Relaxed structures from a DFT study of cyclo[CCCH(O)CHCHCH] adsorbed on Ir(211)

They can include metastable forms and reference structures, such as a clean host or a free molecule. Learned potentials proposed many of the starting structures, and made any amorphous part.

A slab (C6H4Ir72O), relaxed in rev-vdW-DF2 with the first 36 atoms held:
83
Lattice="10.5678 0 0 -2.1136 10.3543 0 0 0 25" pbc="T T F"
Ir 9.511 0.863 6
Ir 7.397 2.589 6
Ir 5.284 4.314 6
Ir 3.17 6.04 6
Ir 1.057 7.766 6
Ir -1.057 9.492 6
Ir 3.523 0 6.788
Ir 1.409 1.726 6.788
Ir -0.705 3.451 6.788
Ir 7.75 5.177 6.788
Ir 5.636 6.903 6.788
Ir 3.523 8.629 6.788
Ir 5.988 0.863 7.575
Ir 3.875 2.589 7.575
Ir 1.761 4.314 7.575
Ir -0.352 6.04 7.575
Ir 8.102 7.766 7.575
Ir 5.988 9.492 7.575
Ir 0 0 8.363
Ir 8.454 1.726 8.363
Ir 6.341 3.451 8.363
Ir 4.227 5.177 8.363
Ir 2.114 6.903 8.363
Ir 0 8.629 8.363
Ir 2.466 0.863 9.151
Ir 0.352 2.589 9.151
Ir 8.806 4.314 9.151
Ir 6.693 6.04 9.151
Ir 4.579 7.766 9.151
Ir 2.466 9.492 9.151
Ir 7.045 0 9.938
Ir 4.932 1.726 9.938
Ir 2.818 3.451 9.938
Ir 0.705 5.177 9.938
Ir -1.409 6.903 9.938
Ir 7.045 8.629 9.938
Ir 9.502 0.861 10.7
Ir 7.4 2.59 10.697
Ir 5.26 4.303 10.741
Ir 3.152 6.019 10.721
Ir 1.048 7.748 10.695
Ir -1.08 9.474 10.702
Ir 1.384 1.701 11.453
Ir 9.846 3.434 11.457
Ir 7.731 5.157 11.465
Ir 5.605 6.882 11.495
Ir 3.512 8.614 11.466
Ir 1.392 10.327 11.467
Ir 6.003 0.866 12.236
Ir 3.88 2.585 12.246
Ir 5.992 9.501 12.242
Ir 1.75 4.321 12.261
Ir -0.336 6.034 12.258
Ir 8.126 7.755 12.283
Ir -0.039 8.659 13.019
Ir 10.548 0.009 13.136
Ir 8.435 1.717 13.137
Ir 6.344 3.445 13.14
Ir 4.277 5.181 13.17
Ir 2.106 6.876 13.177
Ir 2.446 0.868 13.778
Ir 0.325 2.542 13.766
Ir 8.76 4.306 13.781
Ir 6.739 6.044 13.805
Ir 4.569 7.781 13.914
Ir 2.395 9.536 13.855
Ir 4.885 1.653 14.489
Ir 2.736 3.32 14.512
Ir 7.001 8.579 14.505
Ir 4.884 10.317 14.503
Ir 0.617 4.984 14.565
Ir -1.322 6.934 14.553
C 1.839 7.994 15.049
C 3.002 7.146 15.1
O 3.823 4.883 15.363
C 0.56 7.695 15.769
C 3.067 5.942 15.995
C 1.657 5.468 16.345
H 0.09 8.538 16.287
C 0.54 6.392 16.413
H 3.631 6.193 16.917
H 1.639 4.661 17.086
H -0.244 6.192 17.148

A slab (C6H4Ir72O), relaxed in rev-vdW-DF2 with the first 36 atoms held:
83
Lattice="10.5678 0 0 -2.1136 10.3543 0 0 0 25" pbc="T T F"
Ir 9.511 0.863 6
Ir 7.397 2.589 6
Ir 5.284 4.314 6
Ir 3.17 6.04 6
Ir 1.057 7.766 6
Ir -1.057 9.492 6
Ir 3.523 0 6.788
Ir 1.409 1.726 6.788
Ir -0.705 3.451 6.788
Ir 7.75 5.177 6.788
Ir 5.636 6.903 6.788
Ir 3.523 8.629 6.788
Ir 5.988 0.863 7.575
Ir 3.875 2.589 7.575
Ir 1.761 4.314 7.575
Ir -0.352 6.04 7.575
Ir 8.102 7.766 7.575
Ir 5.988 9.492 7.575
Ir 0 0 8.363
Ir 8.454 1.726 8.363
Ir 6.341 3.451 8.363
Ir 4.227 5.177 8.363
Ir 2.114 6.903 8.363
Ir 0 8.629 8.363
Ir 2.466 0.863 9.151
Ir 0.352 2.589 9.151
Ir 8.806 4.314 9.151
Ir 6.693 6.04 9.151
Ir 4.579 7.766 9.151
Ir 2.466 9.492 9.151
Ir 7.045 0 9.938
Ir 4.932 1.726 9.938
Ir 2.818 3.451 9.938
Ir 0.705 5.177 9.938
Ir -1.409 6.903 9.938
Ir 7.045 8.629 9.938
Ir 9.502 0.845 10.695
Ir 7.375 2.572 10.702
Ir 5.275 4.312 10.7
Ir 3.172 6.041 10.697
Ir 1.033 7.754 10.741
Ir -1.075 9.471 10.722
Ir 1.398 1.711 11.466
Ir 9.846 3.425 11.467
Ir 7.724 5.153 11.453
Ir 5.619 6.885 11.457
Ir 3.504 8.608 11.465
Ir 1.377 10.334 11.495
Ir 3.879 2.599 12.242
Ir 1.775 4.318 12.236
Ir -0.347 6.037 12.246
Ir 6.012 0.853 12.283
Ir 8.09 7.772 12.261
Ir 6.004 9.486 12.258
Ir 8.415 1.756 13.018
Ir 6.32 3.461 13.137
Ir 4.208 5.169 13.137
Ir 2.117 6.897 13.14
Ir 0.05 8.633 13.17
Ir 8.447 10.328 13.177
Ir 8.787 4.32 13.778
Ir 6.665 5.994 13.766
Ir 4.533 7.758 13.781
Ir 2.511 9.495 13.805
Ir 2.456 0.878 13.914
Ir 0.282 2.634 13.855
Ir 4.887 1.677 14.504
Ir 2.77 3.414 14.503
Ir 0.658 5.105 14.489
Ir 9.076 6.772 14.513
Ir 7.132 0.032 14.553
Ir 6.957 8.437 14.565
C 10.294 1.093 15.05
C 0.888 0.244 15.1
O -0.405 8.335 15.363
C 9.014 0.795 15.769
C -1.161 9.394 15.995
H 8.543 1.639 16.284
C 7.996 8.923 16.345
C 6.88 9.848 16.414
H -0.597 9.645 16.917
H 7.978 8.116 17.086
H 6.098 9.649 17.151

A slab (C6H4Ir72O), relaxed in rev-vdW-DF2 with the first 36 atoms held:
83
Lattice="10.5678 0 0 -2.1136 10.3543 0 0 0 25" pbc="T T F"
Ir 9.511 0.863 6
Ir 7.397 2.589 6
Ir 5.284 4.314 6
Ir 3.17 6.04 6
Ir 1.057 7.766 6
Ir -1.057 9.492 6
Ir 3.523 0 6.788
Ir 1.409 1.726 6.788
Ir -0.705 3.451 6.788
Ir 7.75 5.177 6.788
Ir 5.636 6.903 6.788
Ir 3.523 8.629 6.788
Ir 5.988 0.863 7.575
Ir 3.875 2.589 7.575
Ir 1.761 4.314 7.575
Ir -0.352 6.04 7.575
Ir 8.102 7.766 7.575
Ir 5.988 9.492 7.575
Ir 0 0 8.363
Ir 8.454 1.726 8.363
Ir 6.341 3.451 8.363
Ir 4.227 5.177 8.363
Ir 2.114 6.903 8.363
Ir 0 8.629 8.363
Ir 2.466 0.863 9.151
Ir 0.352 2.589 9.151
Ir 8.806 4.314 9.151
Ir 6.693 6.04 9.151
Ir 4.579 7.766 9.151
Ir 2.466 9.492 9.151
Ir 7.045 0 9.938
Ir 4.932 1.726 9.938
Ir 2.818 3.451 9.938
Ir 0.705 5.177 9.938
Ir -1.409 6.903 9.938
Ir 7.045 8.629 9.938
Ir 9.494 0.851 10.709
Ir 7.388 2.57 10.704
Ir 5.261 4.295 10.717
Ir 3.162 6.033 10.707
Ir 1.06 7.767 10.697
Ir -1.071 9.471 10.705
Ir 5.614 6.88 11.449
Ir 1.381 1.713 11.491
Ir 9.854 3.437 11.471
Ir 7.734 5.15 11.471
Ir 3.504 8.609 11.457
Ir 1.387 10.332 11.461
Ir 1.76 4.31 12.249
Ir -0.329 6.053 12.235
Ir 5.992 0.875 12.254
Ir 3.892 2.578 12.28
Ir 8.095 7.777 12.27
Ir 5.99 9.498 12.27
Ir -2.071 10.328 13.045
Ir 6.309 3.482 13.058
Ir 2.107 6.891 13.14
Ir 0.003 8.621 13.145
Ir 8.442 1.683 13.19
Ir 4.216 5.178 13.159
Ir 2.483 0.859 13.801
Ir 8.78 4.361 13.838
Ir 6.686 6.077 13.783
Ir 4.577 7.701 13.768
Ir 2.401 9.475 13.775
Ir 0.314 2.531 13.973
Ir 2.753 3.384 14.507
Ir 0.661 5.117 14.503
Ir 9.136 6.841 14.493
Ir 4.788 10.142 14.502
Ir 4.952 1.699 14.584
Ir 7.037 8.631 14.551
C 9.248 1.897 15.149
C 8.192 2.88 15.056
C 6.878 2.792 15.733
O 7.632 9.912 15.944
H 6.407 3.721 16.059
C 9.07 0.773 16.19
C 7.56 0.476 16.346
C 6.575 1.562 16.38
H 9.49 1.156 17.146
H 5.773 1.522 17.126
H 5.282 10.045 17.097
